Relaxed structures: P-421m BaS3(101) on P42/mbc PdSe(110)

2 cells of BaS3(101) on 1 of PdSe(110), with [010] along [001]; the film is strained by +2.5% and +2.3% in the plane and −1.3% along its normal. The learned potential PET-MAD placed the film on the substrate, for up to three pairs of terminations. DFT then relaxed up to 6 Å on each side of the interface, with the rest of the substrate held and the rest of the film rigid, and the same atoms of each slab alone.

The interface (24 Ba, 72 Pd, 72 S and 72 Se atoms), relaxed in r2SCAN+rVV10:
240
Lattice="7.0256 0 0 0 16.4736 0 0 0 61.44" pbc="T T F"
Se 1.828 2.92 6.845
Se 5.168 2.916 6.844
Se 1.643 5.359 6.858
Se 5.345 5.356 6.861
Pd 7.014 1.937 8.166
Pd 3.494 6.334 8.19
Pd 3.498 3.442 8.575
Pd 7.007 4.824 8.592
Se 1.603 0.618 9.717
Se 5.415 0.613 9.72
Se 1.892 7.662 9.698
Se 5.105 7.657 9.7
Pd 7 9.506 9.831
Pd 1.288 12.086 9.939
Pd 5.651 12.083 9.916
Pd 3.512 15.446 10.046
Se 1.746 4.124 10.099
Se 5.248 4.125 10.101
Pd 3.502 9.201 10.706
Pd 0 15.513 10.68
Se 1.788 14.007 11.378
Se 5.24 14.004 11.383
Pd 1.753 2.228 11.597
Pd 5.264 2.228 11.598
Pd 1.773 6.02 11.592
Pd 5.242 6.021 11.592
Se 1.787 10.621 11.671
Se 5.228 10.614 11.665
Pd -0.001 9.283 12.536
Pd 3.514 15.283 12.698
Se 1.756 4.118 13.179
Se 5.269 4.118 13.179
Se 1.932 0.553 13.343
Se 5.094 0.553 13.343
Se 1.581 7.683 13.343
Se 5.444 7.683 13.343
Pd 1.756 12.355 13.447
Pd 5.269 12.355 13.447
Pd 3.513 8.935 14.266
Pd 0 15.775 14.266
Pd 0 3.385 14.67
Pd 3.513 4.852 14.67
Pd 3.513 1.442 15.009
Pd 0 6.795 15.009
Se 1.932 10.601 15.154
Se 5.094 10.601 15.154
Se 1.581 14.109 15.154
Se 5.444 14.109 15.154
Se 1.581 2.365 16.261
Se 5.444 2.365 16.261
Se 1.932 5.872 16.261
Se 5.094 5.872 16.261
Pd 0 9.678 16.406
Pd 3.513 15.032 16.406
Pd 3.513 11.621 16.745
Pd 0 13.089 16.745
Pd 0 0.699 17.149
Pd 3.513 7.538 17.149
Pd 1.756 4.118 17.967
Pd 5.269 4.118 17.967
Se 1.581 8.79 18.072
Se 5.444 8.79 18.072
Se 1.932 15.92 18.072
Se 5.094 15.92 18.072
Se 1.756 12.355 18.236
Se 5.269 12.355 18.236
Pd 3.513 1.037 19.092
Pd 0 7.199 19.092
Se 1.756 2.529 19.826
Se 5.269 2.529 19.826
Se 1.756 5.708 19.826
Se 5.269 5.708 19.826
Pd 1.756 10.497 19.826
Pd 5.269 10.497 19.826
Pd 1.756 14.214 19.826
Pd 5.269 14.214 19.826
Pd 0 1.037 20.56
Pd 3.513 7.199 20.56
Se 1.756 12.355 21.416
Se 5.269 12.355 21.416
Se 1.932 8.79 21.58
Se 5.094 8.79 21.58
Se 1.581 15.92 21.58
Se 5.444 15.92 21.58
Pd 1.756 4.118 21.684
Pd 5.269 4.118 21.684
Pd 3.513 0.699 22.503
Pd 0 7.538 22.503
Pd 0 11.621 22.907
Pd 3.513 13.089 22.907
Pd 3.513 9.678 23.246
Pd 0 15.032 23.246
Se 1.932 2.365 23.391
Se 5.094 2.365 23.391
Se 1.581 5.872 23.391
Se 5.444 5.872 23.391
Se 1.581 10.601 24.498
Se 5.444 10.601 24.498
Se 1.932 14.109 24.498
Se 5.094 14.109 24.498
Pd 0 1.442 24.643
Pd 3.513 6.795 24.643
Pd 3.513 3.385 24.982
Pd 0 4.852 24.982
Pd 0 8.935 25.386
Pd 3.513 15.775 25.386
Pd 1.756 12.355 26.204
Pd 5.269 12.355 26.204
Se 1.581 0.553 26.309
Se 5.444 0.553 26.309
Se 1.932 7.683 26.309
Se 5.094 7.683 26.309
Se 1.756 4.118 26.473
Se 5.269 4.118 26.473
Pd 3.504 9.361 26.946
Pd 0.009 15.36 26.964
Pd 1.769 2.237 28.065
Pd 5.324 2.237 28.073
Pd 1.688 6.004 28.08
Pd 5.245 5.995 28.076
Se 1.72 10.608 28.2
Se 5.199 10.634 28.236
Se 5.307 14.047 28.164
Se 1.762 14.078 28.208
Pd 3.474 12.316 28.623
Pd 0.006 12.382 28.644
Pd 3.597 15.507 29.119
Pd 6.931 9.18 29.194
Se 1.73 4.115 29.613
Se 5.278 4.11 29.639
Pd 3.406 9.298 29.683
Pd 0.069 15.321 29.694
Se 1.947 0.6 29.916
Se 5.278 0.612 29.938
Se 1.52 7.599 29.973
Se 5.243 7.606 29.96
Pd 3.465 4.841 31.13
Pd 0.044 3.483 31.224
Pd 3.639 1.715 31.456
Pd 6.886 6.451 31.489
Se 1.528 2.035 32.572
Se 1.836 5.816 32.69
Se 5.371 2.886 32.896
Se 5.082 5.345 32.855
S 2.45 11.071 34.201
S 2.354 3.071 34.455
Ba 1.325 8.221 34.834
Ba 1.205 16.262 34.933
S 0.067 13.268 35.433
S 4.749 16.034 35.413
S 4.671 7.684 35.462
S 6.968 5.157 35.66
S 1.311 11.629 35.839
S 3.52 14.408 35.758
S 1.043 3.454 35.98
S 3.433 6.123 35.99
Ba 4.689 11.43 36.426
Ba 4.757 3.144 36.554
S 5.939 0.111 37.044
S 5.926 8.385 36.983
S 2.428 0.815 37.755
S 2.472 9.078 37.776
Ba 1.22 14.236 38.299
Ba 1.211 6.172 38.369
S 6.964 2.968 39.043
S 4.687 5.624 39.015
S 6.97 11.201 39.009
S 4.71 13.848 39
S 1.165 1.306 39.341
S 3.452 3.968 39.326
S 1.2 9.572 39.348
S 3.487 12.187 39.307
Ba 4.741 0.844 40.051
Ba 4.741 9.081 40.051
S 5.957 6.091 40.599
S 5.957 14.328 40.599
S 2.444 6.828 41.278
S 2.444 15.065 41.278
Ba 1.23 3.84 41.825
Ba 1.23 12.077 41.825
S 7.006 0.779 42.523
S 4.696 3.368 42.542
S 7.006 9.016 42.523
S 4.696 11.605 42.542
S 1.174 7.33 42.843
S 1.174 15.567 42.843
S 3.486 1.696 42.863
S 3.486 9.933 42.863
Ba 4.741 6.867 43.566
Ba 4.741 15.104 43.566
S 5.957 3.878 44.115
S 5.957 12.115 44.115
S 2.444 4.614 44.793
S 2.444 12.851 44.793
Ba 1.23 1.627 45.34
Ba 1.23 9.864 45.34
S 7.006 6.802 46.038
S 7.006 15.039 46.038
S 4.696 1.154 46.057
S 4.696 9.391 46.057
S 1.174 5.117 46.358
S 3.486 7.72 46.378
S 1.174 13.354 46.358
S 3.486 15.956 46.378
Ba 4.741 4.654 47.082
Ba 4.741 12.891 47.082
S 5.957 1.664 47.63
S 5.957 9.901 47.63
S 2.444 2.401 48.308
S 2.444 10.638 48.308
Ba 1.23 7.65 48.856
Ba 1.23 15.887 48.856
S 4.676 7.172 49.539
S 4.676 15.409 49.539
S 7.006 4.589 49.553
S 7.006 12.826 49.553
S 1.178 2.909 49.883
S 3.452 5.522 49.889
S 1.178 11.146 49.883
S 3.452 13.758 49.889
Ba 4.741 2.496 50.577
Ba 4.741 10.733 50.577
S 5.961 7.696 51.094
S 5.961 15.933 51.094
S 2.391 0.106 51.851
S 2.391 8.343 51.851
Ba 1.173 5.261 52.455
Ba 1.173 13.498 52.455
S 4.787 5.084 53.05
S 4.787 13.321 53.05
S 6.993 2.299 53.154
S 6.993 10.536 53.154
S 1.24 0.705 53.486
S 3.585 3.417 53.463
S 1.24 8.942 53.486
S 3.585 11.654 53.463
Ba 4.765 0.256 53.869
Ba 4.765 8.493 53.869
S 5.914 5.686 54.68
S 5.914 13.922 54.68

The strained slab of P-421m BaS3(101) alone (24 Ba and 72 S atoms), relaxed in r2SCAN+rVV10:
96
Lattice="7.0256 0 0 0 16.4736 0 0 0 33.6" pbc="T T F"
S 2.409 2.778 6.595
S 2.409 11.015 6.595
Ba 1.257 8.218 7.364
Ba 1.257 16.454 7.364
S 0.051 5.026 7.794
S 4.749 7.777 7.783
S 0.051 13.263 7.794
S 4.749 16.014 7.783
S 3.482 6.174 8.107
S 3.482 14.411 8.107
S 1.273 3.379 8.224
S 1.273 11.616 8.224
Ba 4.677 3.19 8.806
Ba 4.677 11.427 8.806
S 5.925 0.11 9.413
S 5.925 8.346 9.413
S 2.449 0.776 10.166
S 2.449 9.013 10.166
Ba 1.214 5.986 10.648
Ba 1.214 14.223 10.648
S 6.968 2.937 11.376
S 4.702 5.574 11.36
S 6.968 11.174 11.376
S 4.702 13.81 11.36
S 1.16 1.284 11.724
S 3.476 3.916 11.671
S 1.16 9.521 11.724
S 3.476 12.153 11.671
Ba 4.744 0.801 12.402
Ba 4.744 9.038 12.402
S 5.96 6.048 12.951
S 5.96 14.285 12.951
S 2.448 6.785 13.629
S 2.448 15.022 13.629
Ba 1.234 3.798 14.177
Ba 1.234 12.034 14.177
S 7.01 0.736 14.874
S 4.699 3.325 14.893
S 7.01 8.973 14.874
S 4.699 11.562 14.893
S 3.489 1.654 15.214
S 1.177 7.287 15.194
S 3.489 9.89 15.214
S 1.177 15.524 15.194
Ba 4.744 6.825 15.918
Ba 4.744 15.062 15.918
S 5.96 3.835 16.466
S 5.96 12.072 16.466
S 2.448 4.572 17.145
S 2.448 12.809 17.145
Ba 1.234 1.584 17.692
Ba 1.234 9.821 17.692
S 4.699 1.112 18.408
S 7.01 6.76 18.389
S 4.699 9.349 18.408
S 7.01 14.996 18.389
S 1.177 5.074 18.71
S 3.489 7.677 18.73
S 1.177 13.311 18.71
S 3.489 15.914 18.73
Ba 4.744 4.612 19.433
Ba 4.744 12.848 19.433
S 5.96 1.622 19.982
S 5.96 9.859 19.982
S 2.448 2.358 20.66
S 2.448 10.595 20.66
Ba 1.234 7.608 21.207
Ba 1.234 15.844 21.207
S 7.01 4.546 21.905
S 4.679 7.129 21.891
S 7.01 12.783 21.905
S 4.679 15.366 21.891
S 1.182 2.867 22.235
S 3.455 5.479 22.241
S 1.182 11.104 22.235
S 3.455 13.716 22.241
Ba 4.745 2.453 22.928
Ba 4.745 10.69 22.928
S 5.964 7.654 23.445
S 5.964 15.891 23.445
S 2.394 0.063 24.203
S 2.394 8.3 24.203
Ba 1.176 5.219 24.806
Ba 1.176 13.456 24.806
S 4.791 5.041 25.401
S 4.791 13.278 25.401
S 6.997 2.256 25.506
S 6.997 10.493 25.506
S 1.243 0.662 25.838
S 3.589 3.375 25.814
S 1.243 8.899 25.838
S 3.589 11.611 25.814
Ba 4.768 0.213 26.22
Ba 4.768 8.45 26.22
S 5.917 5.643 27.031
S 5.917 13.88 27.031
